Relaxed point defects in NbHf4C4N (Imm2)

Each is one defect in a periodic cell, named by the atoms that it adds and removes. Nearby atoms may have rearranged, and its site needn't be the most stable one. Unless it was free, the lattice is the bulk crystal's, which may come from another functional.

Cu in place of one Hf atom (C24CuHf23N6Nb6), relaxed in r2SCAN:
60
Lattice="3.2502 9.145 0 4.8752 2.2862 8.1117 4.8752 -2.2862 -8.1117" pbc="T T T"
C 6.492 2.287 -6.483
Hf 6.459 4.56 -6.505
N 4.875 -0.014 -4.872
Hf 4.86 2.324 -4.898
N 8.126 4.564 -4.865
Hf 8.128 6.838 -4.874
N 4.971 4.561 -4.769
C 3.25 2.29 -3.262
C 6.501 6.858 -3.263
C 9.751 6.856 -3.264
Hf 3.246 -0.007 -3.205
Hf 6.499 -0.004 -3.197
C 6.504 2.277 -3.248
Hf 6.503 4.566 -3.167
Hf 9.748 4.569 -3.168
C 1.624 0 -1.617
C 4.875 -0.002 -1.609
C 8.127 -0.008 -1.615
Hf 4.874 2.291 -1.601
Hf 8.128 2.276 -1.593
C 4.872 4.568 -1.605
C 8.124 4.573 -1.572
Hf 4.872 6.85 -1.617
Hf 8.125 6.857 -1.59
C 3.247 2.287 0.026
C 6.503 2.278 0.03
C 9.75 2.277 0.032
Nb 3.247 4.6 -0.002
Nb 6.538 4.625 0.039
Nb 9.711 4.607 0.047
C 6.46 6.848 -0.015
C 3.251 6.854 0.033
C 9.79 6.851 -0.014
Nb 3.253 9.101 0.001
Nb 6.508 9.123 0.007
Nb 9.738 9.101 0.008
Cu 8.121 7.18 1.142
Hf 1.623 2.283 1.588
Hf 4.882 2.29 1.587
Hf 8.12 2.255 1.593
C 8.128 4.519 1.614
C 4.883 4.577 1.627
Hf 4.921 6.856 1.607
C 4.881 9.134 1.62
C 11.368 9.127 1.621
C 8.125 9.189 1.612
N 3.252 2.286 3.237
N 6.5 2.278 3.239
Hf 3.249 4.582 3.236
Hf 6.52 4.616 3.211
Hf 6.51 9.092 3.208
Hf 9.741 9.084 3.209
N 6.405 6.849 3.341
C 8.124 9.132 4.842
Hf 4.881 2.284 4.896
C 4.873 4.563 4.866
Hf 8.127 6.849 4.861
Hf 6.498 4.574 6.506
C 6.508 6.852 6.508
Hf 6.503 9.137 6.492

Cu in place of one Nb atom (C24CuHf24N6Nb5), relaxed in r2SCAN:
60
Lattice="3.2502 9.145 0 4.8752 2.2862 8.1117 4.8752 -2.2862 -8.1117" pbc="T T T"
C 6.5 2.276 -6.491
Hf 6.528 4.6 -6.535
N 4.875 -0.007 -4.89
Hf 4.878 2.289 -4.896
N 8.126 4.568 -4.877
Hf 8.127 6.847 -4.921
C 3.253 2.282 -3.263
C 6.497 2.292 -3.264
C 6.5 6.849 -3.255
C 9.754 6.853 -3.256
Hf 3.255 -0.004 -3.21
Hf 6.495 -0.006 -3.21
Hf 6.498 4.574 -3.19
Hf 9.752 4.576 -3.19
C 8.061 0.003 -1.655
C 1.686 -0.004 -1.649
C 4.876 -0.004 -1.624
Hf 4.877 2.265 -1.606
Hf 8.123 2.282 -1.606
C 4.879 4.562 -1.604
C 8.124 4.576 -1.614
Hf 4.863 6.874 -1.574
Hf 8.124 6.871 -1.608
Hf 11.39 6.885 -1.577
C 3.247 2.27 0.03
C 6.504 2.279 0.025
C 9.748 2.389 0.027
Nb 3.238 4.536 0.003
Nb 6.498 4.572 0.011
Nb 9.764 4.587 -0.003
C 3.253 6.718 0.045
C 6.498 6.855 0.032
C 9.755 6.857 0.032
Nb 6.464 9.121 0.027
Nb 9.789 9.151 0.027
Hf 1.604 2.241 1.569
Hf 4.877 2.27 1.595
Hf 8.146 2.254 1.567
C 4.879 4.558 1.625
C 8.123 4.573 1.62
Hf 4.851 6.877 1.576
Hf 8.126 6.864 1.598
C 8.126 9.139 1.625
C 4.948 9.129 1.674
C 11.306 9.137 1.67
N 3.256 2.282 3.243
N 6.495 2.286 3.243
Hf 3.248 4.566 3.222
Hf 6.5 4.571 3.23
N 6.51 6.847 3.252
N 9.743 6.854 3.252
Hf 6.513 9.14 3.266
Hf 9.74 9.14 3.265
Hf 4.874 2.287 4.941
C 4.876 4.574 4.853
Hf 8.127 6.849 4.936
C 8.126 9.147 4.881
Hf 6.497 4.55 6.507
C 6.501 6.856 6.507
Cu 4.853 2.581 7.703

Cu in place of one C atom (C23CuHf24N6Nb6), relaxed in r2SCAN:
60
Lattice="3.2502 9.145 0 4.8752 2.2862 8.1117 4.8752 -2.2862 -8.1117" pbc="T T T"
Nb 4.873 -2.285 -8.107
C 6.499 2.286 -6.488
Hf 6.49 4.578 -6.53
N 4.877 0.003 -4.873
Hf 4.89 2.275 -4.878
Hf 8.112 2.311 -4.878
N 8.123 4.572 -4.871
Hf 8.126 6.851 -4.903
C 3.253 2.286 -3.263
C 6.5 2.289 -3.262
C 6.51 6.857 -3.255
C 9.741 6.856 -3.256
Hf 3.262 0.016 -3.208
Hf 6.488 0.017 -3.214
Hf 6.5 4.557 -3.19
Hf 9.747 4.557 -3.182
C 1.615 0.001 -1.63
C 4.877 0.001 -1.623
C 8.135 0.005 -1.628
Hf 4.873 2.278 -1.594
Hf 8.133 2.306 -1.612
C 4.878 4.567 -1.617
C 8.124 4.575 -1.615
Hf 4.864 6.838 -1.593
Hf 8.125 6.868 -1.592
Nb 3.107 0.002 -0.114
Nb 6.642 0.007 -0.116
C 3.24 2.299 0.015
C 6.508 2.293 0.013
C 9.753 2.285 0.024
Nb 3.227 4.571 -0.008
Nb 6.498 4.568 -0.025
Nb 9.774 4.566 -0.009
C 9.757 6.844 0.017
C 3.248 6.86 0.025
C 6.495 6.851 0.015
Cu 8.126 9.145 1.539
Hf 1.636 2.282 1.583
Hf 8.121 2.279 1.582
Hf 4.869 2.443 1.602
C 4.873 4.59 1.621
C 8.129 4.555 1.619
Hf 8.131 6.702 1.6
Hf 4.881 6.864 1.582
C 4.875 9.146 1.626
C 11.375 9.143 1.627
N 3.243 2.299 3.242
N 6.506 2.298 3.244
N 9.761 6.845 3.247
N 6.492 6.851 3.245
Hf 6.501 4.575 3.256
Hf 6.409 9.138 3.332
Hf 9.843 9.143 3.331
C 4.872 4.577 4.848
Hf 4.876 2.283 4.898
Hf 8.129 6.862 4.916
C 8.126 9.141 4.852
Hf 6.495 4.591 6.507
C 6.5 6.856 6.496
Hf 6.512 9.125 6.518

Cu in place of one N atom (C24CuHf24N5Nb6), relaxed in r2SCAN:
60
Lattice="3.2502 9.145 0 4.8752 2.2862 8.1117 4.8752 -2.2862 -8.1117" pbc="T T T"
Nb 8.123 6.856 -8.107
Hf 6.498 4.572 -6.559
C 6.508 2.294 -6.502
Hf 4.872 2.461 -4.896
N 8.13 4.546 -4.881
Hf 8.129 6.684 -4.889
Cu 4.875 0 -4.846
C 3.239 2.298 -3.256
C 6.51 2.295 -3.254
C 9.762 6.845 -3.254
C 6.491 6.851 -3.253
Hf 6.501 4.572 -3.163
Hf 9.766 4.567 -3.182
Hf 3.146 -0.002 -3.093
Hf 6.606 -0.001 -3.095
C 1.605 -0.002 -1.595
C 4.876 -0.004 -1.595
C 8.146 0 -1.595
Hf 4.875 2.284 -1.621
Hf 8.137 2.302 -1.617
C 4.869 4.573 -1.617
C 8.13 4.575 -1.615
Hf 4.866 6.839 -1.601
Hf 8.129 6.864 -1.62
C 3.268 2.289 0.004
C 6.483 2.286 0.003
C 9.749 2.289 0.005
Nb 3.25 4.601 -0.016
Nb 6.502 4.603 0.001
Nb 9.745 4.571 -0.008
C 3.255 6.86 0.017
C 6.5 6.858 0.015
C 9.744 6.857 0.015
Nb 6.517 9.112 0.015
Nb 9.733 9.12 0.009
Hf 1.72 2.287 1.492
Hf 8.029 2.29 1.493
Hf 4.873 2.291 1.594
C 4.879 4.574 1.62
C 8.116 4.583 1.611
Hf 4.888 6.849 1.574
Hf 8.113 6.859 1.571
C 4.882 9.135 1.615
C 8.124 9.144 1.622
C 11.37 9.136 1.611
N 3.286 2.286 3.233
N 6.464 2.287 3.233
Hf 3.243 4.568 3.222
Hf 6.513 4.571 3.224
N 6.501 6.859 3.234
N 9.745 6.885 3.232
Hf 6.489 9.146 3.227
Hf 9.757 9.15 3.226
C 4.877 4.573 4.843
C 8.124 9.147 4.845
Hf 4.877 2.285 4.903
Hf 8.112 6.867 4.928
Hf 6.49 4.592 6.494
C 6.502 6.86 6.495
Hf 6.507 9.128 6.505
